Relaxed structures from a DFT study of interstitial H near the interface of amorphous HfO2 on amorphous InGaZnO4

They can include metastable forms and reference structures, such as a clean host or a free molecule. Learned potentials proposed many of the starting structures, and made any amorphous part.

A periodic cell (Ga40HHf80In40O320Zn40, net moment 1 μB), relaxed in HSE06:
521
Lattice="11 11 0 -11 11 0 0 0 26.3517" pbc="T T T"
O 6.06 8.447 0.132
O -4.959 8.452 0.083
O -3.096 12.098 0.054
O 7.896 12.127 0.076
In -9.301 9.337 0.249
In 1.714 9.347 0.226
O 4.36 5.765 0.433
O 4.362 16.755 0.399
O -5.831 11.131 0.476
O 5.171 11.12 0.478
O -7.58 8.31 0.65
Ga 0.863 4.354 0.708
O 3.436 8.325 0.659
Ga 0.834 15.345 0.703
O -0.596 5.639 0.843
In -1.394 2.141 0.899
In -1.408 13.12 0.923
Zn 5.212 13.057 0.935
O -0.654 16.601 0.858
Zn -5.793 13.062 1.01
O 0.193 7.998 1.112
O 0.175 18.958 1.133
O -3.348 9.806 1.497
O 7.73 9.831 1.481
O -3.794 5.478 1.604
Zn -4.028 7.548 1.569
Zn 6.935 7.47 1.598
O -3.825 16.421 1.678
In -6.168 9.597 1.796
In 4.823 9.596 1.819
In -1.3 9.556 1.856
O -10.295 10.3 1.859
O 0.773 10.301 1.862
In -9.134 12.043 1.915
In 1.88 12.058 1.936
O 1.822 16.397 1.938
In -1.295 20.458 1.882
O 0.728 2.835 1.97
O 1.833 5.378 1.987
Zn -3.743 11.619 2.046
Zn 7.289 11.639 2.034
O 0.71 13.84 1.973
O 3.607 13.22 2.127
Ga -1.985 5.57 2.177
In 3.628 6.625 2.19
O -7.382 13.169 2.206
Ga -2.01 16.513 2.221
In 3.62 17.65 2.152
O -2.224 7.477 2.285
O -2.267 18.45 2.343
O -4.425 13.426 2.4
O 6.47 13.45 2.429
Ga 0.66 6.805 2.459
Ga 0.641 17.767 2.49
O -1.742 3.743 2.559
O -1.762 11.87 2.655
O -1.794 14.669 2.652
Zn 6.116 15.306 2.692
O -5.657 7.786 2.756
O 5.325 7.775 2.796
O -7.813 10.462 2.807
O 9.178 12.032 2.768
Zn 2.952 3.806 2.904
O 3.257 10.535 2.904
Zn 2.935 14.853 2.86
Zn -4.814 15.236 2.923
O 2.01 7.869 3.072
O 1.971 18.846 3.114
O 5.933 10.865 3.311
O -5.162 10.854 3.382
O 4.497 15.995 3.359
O 4.495 4.919 3.473
O -0.528 5.96 3.616
Ga -9.364 9.636 3.579
Ga 1.676 9.651 3.575
Zn 4.435 12.102 3.566
O -0.566 16.93 3.627
Zn -6.767 11.952 3.696
Zn 8.16 13.567 3.709
In 0.09 3.868 3.78
In 0.068 14.839 3.805
O -0.78 9.301 3.912
Zn -2.885 13.461 3.861
O -0.791 20.311 3.952
O -9.816 11.571 4.102
O 1.17 11.57 4.101
O -3.336 6.015 4.499
In -1.914 7.617 4.514
O 1.96 15.051 4.541
O -3.404 16.999 4.55
In -1.975 18.616 4.546
O 1.976 4 4.583
In -0.865 11.353 4.592
In 10.14 11.38 4.63
In -5.235 7.165 4.711
In 5.703 7.182 4.77
Ga -4.197 10.37 4.84
Ga 6.733 10.376 4.879
O 3.592 6.806 4.97
O -3.761 8.64 4.982
O 7.183 8.647 5.046
O 4.161 13.559 5.041
O 3.673 17.808 4.964
O 7.066 14.249 5.109
O -4.255 14.276 5.06
O -0.738 2.629 5.209
O -2.873 11.667 5.237
O -0.822 13.622 5.208
O 1.931 9.337 5.446
O -8.949 9.411 5.431
O 8.122 11.521 5.408
O -7.282 12.69 5.392
H 3.353 13.224 5.476
In 3.679 15.785 5.508
In 3.599 4.818 5.572
Ga -3.666 4.857 5.882
Ga -3.789 15.824 5.91
O 5.465 11.144 5.99
Zn 5.751 13.142 6.015
In -8.988 11.587 6.085
Zn -5.599 13.146 6.078
Ga 2.978 18.988 6.134
Ga 2.933 7.98 6.17
In 1.825 11.466 6.181
O -5.333 5.578 6.272
O 5.584 5.608 6.328
O -5.058 11.063 6.33
O -1.126 7.465 6.471
O -0.169 10.69 6.524
O -1.127 18.498 6.47
O -0.04 21.749 6.524
O -6.277 8.44 6.736
O 4.695 8.438 6.703
Zn 0.315 8.748 6.805
Zn 0.353 19.784 6.76
Ga -0.292 3.045 6.944
Ga -0.433 14.025 6.968
Ga -3.312 11.954 7.094
Ga 7.968 11.994 7.196
O 0.09 4.758 7.445
O -2.67 4.895 7.439
Ga 4.784 10.152 7.375
O 0.028 15.743 7.419
O -2.709 15.888 7.406
O 1.776 18.405 7.373
O 1.781 7.413 7.463
Ga -6.144 10.109 7.475
O 3.275 15.488 7.543
O 1.049 1.904 7.616
O 3.272 4.473 7.593
Ga -1.233 6.069 7.613
Ga -1.27 17.079 7.587
Zn -5.468 6.916 7.711
Zn 5.518 6.978 7.744
O 3.04 10.599 7.745
O -7.88 10.683 7.704
O 0.845 12.867 7.73
O 6.575 13.108 7.736
O -4.584 13.218 7.723
O -1.703 2.193 7.843
O -1.89 13.157 7.773
Zn 1.723 16.572 8.041
Zn 1.744 5.593 8.146
O -2.606 10.588 8.112
O 8.56 10.59 8.191
In -0.68 11.375 8.492
In 10.507 11.378 8.515
O -3.852 7.264 8.7
O 7.162 7.272 8.696
O 5.808 10.408 8.833
O 0.534 9.523 8.87
In -3.247 14.447 8.928
O 0.599 20.498 8.851
In -3.205 3.454 8.954
O -5.289 10.377 9.05
Zn 2.063 2.252 9.178
Zn 2.017 13.209 9.174
Ga 4.165 15.495 9.24
O 4.487 17.393 9.249
Ga 4.207 4.52 9.267
O 4.479 6.424 9.268
In -3.484 9.166 9.283
In 7.533 9.185 9.252
Ga 2.325 9.932 9.321
Ga -8.623 9.964 9.262
O -0.783 17.642 9.334
O -0.777 6.642 9.359
Zn 5.515 12.312 9.42
Zn -5.517 12.351 9.454
O 3.929 13.632 9.523
O -7.052 13.672 9.58
O -7.383 8.86 10.016
O 6.091 15.447 9.983
O -4.911 15.488 9.999
O 2.388 5.37 10.145
Ga -0.144 8.304 10.089
O 3.626 8.878 10.064
O 2.378 16.352 10.1
Ga -0.122 19.293 10.069
O -8.849 11.442 10.275
O 2.126 11.422 10.322
O 7.163 12.933 10.307
O -3.869 12.962 10.306
O -0.881 0.923 10.453
In -4.701 6.564 10.543
O -0.979 11.911 10.454
Ga 3.133 18.089 10.534
O -2.02 3.944 10.641
In 6.31 6.6 10.553
Ga 3.14 7.105 10.565
O -1.767 8.997 10.616
O -2.041 14.948 10.618
O -1.738 19.997 10.605
Ga -1.4 5.667 10.815
Ga -1.4 16.663 10.789
O 1.378 2.723 10.966
O 1.35 13.71 10.964
O 1.371 7.896 11.07
O -4.547 8.742 11.101
O 6.458 8.78 11.062
Ga -6.116 9.799 11.118
O 1.371 18.86 11.067
Ga 4.873 9.775 11.187
O 5.01 11.592 11.239
O -5.973 11.623 11.316
In 8.334 11.649 11.372
In -2.756 11.655 11.395
O -2.858 6.414 11.624
Zn -10.321 11.609 11.599
Zn 0.608 11.615 11.564
In -7.601 12.828 11.586
In 3.383 12.802 11.556
Ga 1.698 15.37 11.629
O -2.844 17.423 11.617
Ga 1.7 4.377 11.662
Zn 6.768 14.334 11.704
Zn -4.225 14.369 11.704
O -0.015 5.177 11.915
O -6.475 6.696 11.858
O 4.537 6.719 11.875
O -0.019 16.163 11.896
O 3.498 14.878 12.124
O 3.49 3.894 12.182
In -1.154 3.217 12.489
In -1.158 14.212 12.46
In -2.403 19.435 12.541
In -2.445 8.438 12.554
O 0.272 9.943 12.572
O 0.294 20.937 12.576
O -6.795 9.376 12.796
Ga 4.459 5.217 12.896
O 4.251 9.387 12.872
O 7.93 13.147 12.903
O -3.078 13.164 12.909
Ga 4.448 16.193 12.882
Ga 1.032 8.317 12.96
O -2.974 10.492 13.036
O 8.086 10.489 13.018
Ga 1.051 19.307 12.951
O 6.174 15.508 13.149
O -0.221 1.563 13.224
O -0.211 12.572 13.217
O -4.82 15.527 13.156
O -0.63 7.469 13.341
O -8.372 12.002 13.319
O 2.677 12.021 13.339
O -0.611 18.46 13.336
O 1.996 6.701 13.449
O 2.006 17.692 13.447
Zn -5.483 8.248 13.505
O 1.173 3.914 13.604
Zn 5.562 8.271 13.591
O 1.204 14.922 13.588
Zn -3.259 5.782 13.708
Zn -3.238 16.782 13.705
O -3.783 7.619 13.85
O 7.259 7.627 13.846
O -1.616 4.599 13.994
Zn -0.696 10.724 13.975
Zn 10.288 10.713 13.963
O -1.602 15.59 13.983
Hf 0.219 5.72 14.125
Hf 0.229 16.71 14.116
Zn -7.742 10.309 14.153
Zn 3.252 10.327 14.184
Hf 1.44 2.118 14.476
Hf 1.453 13.13 14.461
Hf -3.57 11.968 14.642
Hf 7.434 11.964 14.637
O 4.259 5.528 14.72
O 1.838 8.857 14.746
O 4.252 16.511 14.704
O 1.838 19.845 14.747
O -5.336 13.265 15.095
O 5.67 13.256 15.088
Hf 2.98 7.146 15.269
O -6.289 8.203 15.337
Hf 2.983 18.136 15.264
O 4.718 8.2 15.383
O -2.016 10.894 15.387
O 8.976 10.884 15.393
Hf -5.334 15.243 15.411
Hf 5.661 15.234 15.403
O -10.323 11.312 15.52
O 0.686 11.317 15.517
O -3.66 5.186 15.666
O -4.906 10.834 15.732
O 6.095 10.825 15.729
O -2.542 13.36 15.719
O 8.453 13.355 15.717
O -3.65 16.185 15.654
O 1.646 5.671 15.822
O -8.11 13.618 15.849
O 2.898 13.623 15.849
O 1.65 16.661 15.823
O 0.119 2.789 15.945
O -0.799 6.011 15.907
O 0.132 13.796 15.937
O -0.793 17.011 15.897
O -7.647 10.736 16.055
O 3.352 10.738 16.085
Hf -1.818 4.272 16.194
Hf -1.817 15.277 16.189
Hf -6.472 12.258 16.533
Hf 4.529 12.264 16.536
Hf -0.985 1.158 16.575
Hf -0.976 12.169 16.57
Hf -9.685 9.73 16.716
Hf 1.311 9.737 16.727
Hf -5.158 9.038 16.779
Hf 5.85 9.051 16.816
O -3.483 8.047 16.935
O 7.516 8.038 16.949
O 2.399 7.858 17.14
O -0.196 8.26 17.131
O 2.403 18.855 17.137
O -0.195 19.258 17.131
O -5.601 15.31 17.349
O 5.386 15.292 17.338
Hf 0.595 6.411 17.438
Hf 0.595 17.408 17.432
Hf 1.765 3.353 17.479
Hf 1.767 14.354 17.475
O -0.119 15.342 17.649
O -0.119 4.341 17.652
O -0.512 10.607 17.808
O 10.484 10.601 17.814
O -5.899 7.418 17.922
O -2.692 4.62 17.958
O 5.103 7.427 17.953
O -5.143 12.485 18.043
O 5.857 12.48 18.045
O -2.69 15.633 17.955
Hf -1.956 8.759 18.134
Hf -1.953 19.755 18.141
Hf -4.25 6.112 18.157
Hf -4.254 17.117 18.177
O -1.662 1.971 18.297
O -1.659 12.979 18.291
O -7.523 13.288 18.259
O 3.476 13.285 18.262
O -8.742 10.268 18.351
O 2.248 10.26 18.367
O 2.101 5.151 18.547
O -5.898 9.937 18.51
O 5.098 9.942 18.536
O 2.1 16.152 18.546
O -3.038 10.404 18.554
O 7.952 10.395 18.557
O 1.039 1.986 18.66
O 1.039 12.983 18.652
Hf -7.452 8.51 19.011
Hf 3.544 8.511 19.026
O -2.869 7.19 19.199
Hf -5.782 14.223 19.158
Hf 5.219 14.221 19.153
O -2.872 18.197 19.219
Hf -1.169 3.764 19.299
O -0.405 6.145 19.316
Hf -1.172 14.773 19.297
O -0.41 17.148 19.315
Hf -1.318 11.413 19.635
Hf 9.679 11.403 19.643
O -5.155 5.295 19.7
O 1.675 7.778 19.695
Hf -4.683 11.263 19.739
Hf -8.435 11.85 19.68
Hf 2.561 11.849 19.684
O -5.158 16.299 19.719
O 1.673 18.783 19.689
Hf 6.316 11.265 19.752
O -1.012 8.984 19.962
O -1.012 19.995 19.967
O -4.16 13.52 20.174
O 6.841 13.515 20.172
Hf 1.378 5.772 20.367
O -6.437 12.285 20.368
O 4.561 12.287 20.373
Hf 1.376 16.776 20.361
O -2.354 4.773 20.53
O -2.363 15.776 20.529
O -7.998 9.934 20.61
O 3.002 9.935 20.62
O -10.467 11.179 20.613
O 0.531 11.18 20.61
O -1.279 2.186 20.738
O 0.42 4.039 20.719
O -6.736 7.606 20.653
O 4.261 7.608 20.672
O -1.28 13.194 20.735
O 0.416 15.046 20.719
O -6.829 14.837 20.796
O 4.172 14.841 20.788
Hf -1.737 6.684 20.904
O -2.888 11.183 20.909
O 8.111 11.173 20.919
Hf -1.742 17.68 20.915
Hf 0.803 9.133 21.031
Hf 0.808 20.132 21.026
O -5.006 9.935 21.431
O 5.993 9.933 21.445
O -8.72 13.004 21.38
O 2.275 13.009 21.381
Hf 4.666 5.731 21.599
Hf 4.666 16.734 21.584
Hf -3.483 3.574 21.733
O 0.164 7.039 21.738
Hf -3.478 14.571 21.739
O 0.161 18.041 21.738
O -3.076 7.843 21.849
Hf 0.389 2.234 21.862
Hf 0.384 13.244 21.866
O -3.071 18.838 21.874
O 2.543 5.935 21.98
O 2.543 16.942 21.97
Hf -6.809 9.245 22.245
O -4.493 5.237 22.276
Hf 4.191 9.237 22.253
Hf -6.873 13.343 22.322
Hf 4.125 13.346 22.318
O -4.496 16.228 22.294
Hf -3.091 9.791 22.374
Hf 7.902 9.787 22.393
O 2.082 8.701 22.598
O -0.926 9.569 22.564
O 2.081 19.701 22.593
O -0.93 20.569 22.574
O -2.053 5.648 22.842
O -6.95 11.245 22.84
O 4.046 11.244 22.842
O -2.058 16.632 22.845
O -4.836 13.449 22.888
O 6.163 13.449 22.883
O -5.914 7.417 23.075
O 5.087 7.4 23.089
O -2.273 2.897 23.209
O 4.143 4.297 23.216
O -2.266 13.884 23.21
O 4.144 15.302 23.201
Hf 1.54 6.976 23.435
Hf 1.534 17.975 23.432
O 0.607 0.827 23.454
O 0.413 3.398 23.511
Hf -3.75 6.756 23.541
O 0.606 11.828 23.45
O 0.409 14.398 23.518
Hf -3.759 17.742 23.56
O -2.488 11.135 24.005
O 8.513 11.127 24.026
O -3.746 8.794 24.094
O 7.224 8.788 24.109
Hf -1.293 4.427 24.302
O -7.753 13.119 24.296
O 3.257 13.131 24.298
Hf -1.31 15.419 24.314
Hf -0.599 10.428 24.363
Hf 10.405 10.417 24.367
O -7.038 9.291 24.488
O 3.975 9.288 24.493
O 0.095 6.04 24.564
O -4.882 11.339 24.587
O 6.127 11.347 24.599
Hf -3.66 13 24.552
Hf 7.331 13.015 24.555
O 0.097 17.024 24.572
O 2.96 6.375 24.697
O 2.956 17.36 24.675
O -5.115 5.889 24.857
O 0.619 8.649 24.88
Hf -6.879 11.256 24.872
Hf 4.127 11.257 24.867
O -5.116 16.879 24.898
O 0.631 19.637 24.893
Hf 1.204 2.077 24.994
Hf 1.201 13.069 24.999
Hf 3.986 4.393 25.177
O -2.509 6.404 25.232
Hf 3.973 15.385 25.162
O -2.509 17.394 25.23
Hf -6.423 7.451 25.292
Hf 4.585 7.458 25.319
O -2.771 3.653 25.521
O -2.807 14.655 25.511
O 5.559 14.131 25.719
Hf -0.836 7.295 25.837
Hf -3.714 10.048 25.769
Hf 7.301 10.042 25.779
O -5.471 14.123 25.766
Hf -0.841 18.271 25.836
O -1.688 20.236 25.847
O -0.201 0.813 25.923
O -0.268 3.354 25.913
O -1.693 9.269 25.878
O -0.189 11.794 25.921
O -0.296 14.327 25.918
O 2.247 3.715 25.998
O 2.224 14.72 25.984
O -8.63 11.385 26.123
O 2.384 11.393 26.112
Zn -4.126 4.87 26.161
Zn -4.183 15.809 26.237
